Relaxed crystal structures

CaMgAl4C4 (P2/m), relaxed in r2SCAN:
{"group": "P2/m", "cell": {"a": 5.925, "b": 3.414, "c": 6.056, "beta": 89.72}, "sites": [["Ca", "1a", 0, 0, 0], ["Mg", "1e", 0.5, 0.5, 0], ["C", "2m", 0.3371, 0, 0.2757], ["C", "2n", 0.832, 0.5, 0.2875], ["Al", "2m", 0.3364, 0, 0.6425], ["Al", "2n", 0.8288, 0.5, 0.6406]]}

Al2CTe (Pna21), relaxed in r2SCANh:
{"group": "Pna2_1", "cell": {"a": 6.36, "b": 7.631, "c": 6.126}, "sites": [["Te", "4a", 0.0801, 0.6234, 0.98], ["C", "4a", 0.0565, 0.1273, -0.0211], ["Al", "4a", 0.0401, 0.0679, 0.293], ["Al", "4a", 0.1452, 0.6811, 0.4176]]}

SrMgAl4C4 (P2/m), relaxed in r2SCAN:
{"group": "P2/m", "cell": {"a": 5.992, "b": 3.436, "c": 6.29, "beta": 89.24}, "sites": [["Sr", "1a", 0, 0, 0], ["Mg", "1e", 0.5, 0.5, 0], ["C", "2m", 0.3412, 0, 0.2794], ["C", "2n", 0.832, 0.5, 0.3009], ["Al", "2m", 0.3372, 0, 0.6379], ["Al", "2n", 0.8257, 0.5, 0.6356]]}

SrAl4C2N2 (P42/m), relaxed in r2SCAN:
{"group": "P4_2/m", "cell": {"a": 8.147, "c": 3.316}, "sites": [["Sr", "2c", 0, 0.5, 0], ["Al", "4j", 0.1874, 0.8641, 0], ["Al", "4j", 0.3656, 0.3212, 0], ["C", "4j", 0.4002, 0.7415, 0], ["N", "4j", 0.2168, 0.094, 0]]}

BaAl4C2N2 (P42/m), relaxed in HSEsol:
{"group": "P4_2/m", "cell": {"a": 8.2, "c": 3.346}, "sites": [["Ba", "2c", 0, 0.5, 0], ["Al", "4j", 0.1829, 0.8614, 0], ["Al", "4j", 0.3723, 0.3228, 0], ["C", "4j", 0.3926, 0.7324, 0], ["N", "4j", 0.2151, 0.0906, 0]]}

LaAl3SiC4 (Cm), relaxed in HSEsol:
{"group": "Im", "cell": {"a": 8.159, "b": 3.295, "c": 8.133, "beta": 90.19}, "sites": [["La", "2a", 0, 0, 0], ["Si", "2a", 0.1874, 0, 0.364], ["Al", "2a", 0.813, 0, 0.6371], ["Al", "2a", 0.6282, 0, 0.1815], ["Al", "2a", 0.3517, 0, 0.8185], ["C", "2a", 0.393, 0, 0.2476], ["C", "2a", 0.5929, 0, 0.7799], ["C", "2a", 0.7459, 0, 0.4066], ["C", "2a", 0.2287, 0, 0.5869]]}

Ca4MgAl10C10 (C2/m), relaxed in r2SCANh:
{"group": "C2/m", "cell": {"a": 5.959, "b": 17.19, "c": 6.17, "beta": 89.93}, "sites": [["Mg", "2a", 0, 0, 0], ["Ca", "4g", 0, 0.1988, 0], ["Ca", "4g", 0, 0.4011, 0], ["C", "4i", 0.3333, 0, 0.2866], ["C", "8j", 0.3324, 0.1994, 0.2896], ["C", "8j", 0.335, 0.401, 0.284], ["Al", "4i", 0.3306, 0, 0.6386], ["Al", "8j", 0.3329, 0.1996, 0.6352], ["Al", "8j", 0.3348, 0.4013, 0.6382]]}

Ca4MgAl10C10 (C2/m), relaxed in r2SCAN:
{"group": "C2/m", "cell": {"a": 5.967, "b": 17.213, "c": 6.181, "beta": 89.93}, "sites": [["Mg", "2a", 0, 0, 0], ["Ca", "4g", 0, 0.1988, 0], ["Ca", "4g", 0, 0.4011, 0], ["C", "4i", 0.3334, 0, 0.2866], ["C", "8j", 0.3323, 0.1994, 0.2896], ["C", "8j", 0.335, 0.4009, 0.284], ["Al", "4i", 0.3306, 0, 0.6389], ["Al", "8j", 0.3329, 0.1996, 0.6356], ["Al", "8j", 0.3348, 0.4013, 0.6385]]}

Ca4MgAl10C10 (P-3m1), relaxed in r2SCAN:
{"group": "P-3m1", "cell": {"a": 3.444, "c": 30.775}, "sites": [["Mg", "1a", 0, 0, 0], ["Ca", "2c", 0, 0, 0.1949], ["Ca", "2c", 0, 0, 0.3983], ["C", "2d", "1/3", "2/3", 0.0505], ["C", "2d", "1/3", "2/3", 0.2537], ["C", "2d", "1/3", "2/3", 0.4571], ["C", "2d", "1/3", "2/3", 0.6605], ["C", "2d", "1/3", "2/3", 0.8641], ["Al", "2d", "1/3", "2/3", 0.1207], ["Al", "2d", "1/3", "2/3", 0.3241], ["Al", "2d", "1/3", "2/3", 0.5275], ["Al", "2d", "1/3", "2/3", 0.7309], ["Al", "2d", "1/3", "2/3", 0.9345]]}

Ca4MgAl10C10 (P3m1), relaxed in r2SCAN:
{"group": "P3m1", "cell": {"a": 3.438, "c": 30.889}, "sites": [["Al", "1a", 0, 0, 0], ["Ca", "1a", 0, 0, 0.195], ["Ca", "1a", 0, 0, 0.3978], ["Ca", "1a", 0, 0, 0.6007], ["Ca", "1a", 0, 0, 0.8035], ["C", "1b", "1/3", "2/3", 0.0306], ["Al", "1b", "1/3", "2/3", 0.121], ["C", "1b", "1/3", "2/3", 0.2531], ["Al", "1b", "1/3", "2/3", 0.3236], ["C", "1b", "1/3", "2/3", 0.4559], ["Al", "1b", "1/3", "2/3", 0.5264], ["C", "1b", "1/3", "2/3", 0.6587], ["Al", "1b", "1/3", "2/3", 0.7293], ["C", "1b", "1/3", "2/3", 0.8618], ["Al", "1b", "1/3", "2/3", 0.9334], ["Mg", "1c", "2/3", "1/3", 0.0596], ["C", "1c", "2/3", "1/3", 0.135], ["Al", "1c", "2/3", "1/3", 0.2688], ["C", "1c", "2/3", "1/3", 0.3387], ["Al", "1c", "2/3", "1/3", 0.4716], ["C", "1c", "2/3", "1/3", 0.5415], ["Al", "1c", "2/3", "1/3", 0.6744], ["C", "1c", "2/3", "1/3", 0.7443], ["Al", "1c", "2/3", "1/3", 0.8771], ["C", "1c", "2/3", "1/3", 0.946]]}

Ca4MgAl10C10 (R3m), relaxed in r2SCAN:
{"group": "R3m", "cell": {"a": 3.449, "c": 93.286}, "sites": [["Al", "3a", 0, 0, 0], ["Ca", "3a", 0, 0, 0.0647], ["Ca", "3a", 0, 0, 0.1318], ["Ca", "3a", 0, 0, 0.1989], ["Ca", "3a", 0, 0, 0.266], ["C", "3a", 0, 0, 0.3431], ["Al", "3a", 0, 0, 0.3734], ["C", "3a", 0, 0, 0.417], ["Al", "3a", 0, 0, 0.4405], ["C", "3a", 0, 0, 0.4841], ["Al", "3a", 0, 0, 0.5076], ["C", "3a", 0, 0, 0.5512], ["Al", "3a", 0, 0, 0.5747], ["C", "3a", 0, 0, 0.6183], ["Al", "3a", 0, 0, 0.6422], ["Mg", "3a", 0, 0, 0.6863], ["C", "3a", 0, 0, 0.7112], ["Al", "3a", 0, 0, 0.7557], ["C", "3a", 0, 0, 0.7786], ["Al", "3a", 0, 0, 0.8228], ["C", "3a", 0, 0, 0.8457], ["Al", "3a", 0, 0, 0.8899], ["C", "3a", 0, 0, 0.9128], ["Al", "3a", 0, 0, 0.9569], ["C", "3a", 0, 0, 0.9791]]}
